Relaxed structures from a DFT study of the aqueous cleavage of the Si-C bond of Si(OH)F2-CH2SiH3 (a cluster model of SiC or SiCO) by acid hydrolysis with H3O⁺; 3 further explicit waters

They can include metastable forms and fragments. Learned potentials proposed many of the starting structures.

The reactants' complex (1 C, 2 F, 15 H, 5 O and 2 Si atoms, charge +1, singlet), relaxed in B3LYP-D4 in a continuum of water:
25
pbc="F F F"
O -0.837 -1.196 -0.178
Si 0.104 -1.486 1.102
F 0.364 -3.07 1.232
F 1.593 -0.918 0.803
C -0.556 -0.781 2.646
Si -0.542 1.093 2.843
O 2.199 1.414 -0.819
O -1.817 1.276 -1.11
O 0.047 -1.547 -2.7
O 0.307 1.077 -2.508
H -0.536 -1.417 -1.1
H -1.596 -1.134 2.763
H 0.023 -1.209 3.484
H -1.078 1.45 4.18
H 0.843 1.612 2.723
H -1.383 1.735 1.803
H 3.09 1.4 -1.206
H 2.167 0.652 -0.214
H 1.097 1.224 -1.862
H -1.664 0.452 -0.599
H -1.807 1.99 -0.452
H -0.587 -1.879 -3.357
H 0.847 -2.088 -2.811
H 0.277 0.091 -2.7
H -0.554 1.26 -1.964

The products' complex (1 C, 2 F, 15 H, 5 O and 2 Si atoms, charge +1, singlet), relaxed in B3LYP-D4 in a continuum of water:
25
pbc="F F F"
O 2.738 1.128 0.423
Si 1.513 2.101 0.729
F 0.927 2.801 -0.581
F 2.059 3.321 1.599
C -2.167 1.048 -0.801
Si -0.963 0.22 -1.966
O 2.353 -1.504 -0.02
O -1.797 -2.444 0.718
O 0.322 1.323 1.512
O 0.326 -1.37 1.604
H 2.627 0.162 0.212
H -1.804 2.044 -0.504
H -3.149 1.17 -1.286
H 0.349 -0.026 -1.319
H -1.488 -1.096 -2.42
H -0.724 1.057 -3.173
H 1.096 -1.543 0.966
H 2.115 -1.711 -0.94
H 3.09 -2.095 0.205
H -2.303 0.445 0.11
H -2.532 -1.81 0.682
H -0.566 1.71 1.6
H -1.702 -2.769 -0.193
H -0.542 -1.786 1.213
H 0.224 -0.378 1.631

An intermediate (1 C, 2 F, 15 H, 5 O and 2 Si atoms, charge +1, singlet), relaxed in B3LYP-D4 in a continuum of water:
25
pbc="F F F"
O 1.386 0.608 -1.077
Si 2.053 -0.603 -0.127
F 3.154 -1.533 -0.881
F 3.213 0.402 0.543
C 1.273 -1.156 1.455
Si 0.066 0.063 2.221
O -1.989 2.808 -0.095
O 0.756 -1.822 -1.125
O -1.114 0.972 -1.642
O -1.917 -1.396 -0.878
H 1.82 1.471 -0.985
H 2.087 -1.29 2.188
H 0.757 -2.122 1.348
H -1.174 0.163 1.413
H 0.668 1.418 2.315
H -0.306 -0.38 3.59
H -2.505 -1.922 -1.444
H -1.369 2.981 0.633
H -2.094 3.662 -0.546
H 0.887 -1.85 -2.088
H -0.222 -1.716 -0.987
H -0.121 0.85 -1.456
H -1.46 1.719 -1.023
H -2.301 -1.433 0.015
H -1.548 0.103 -1.367
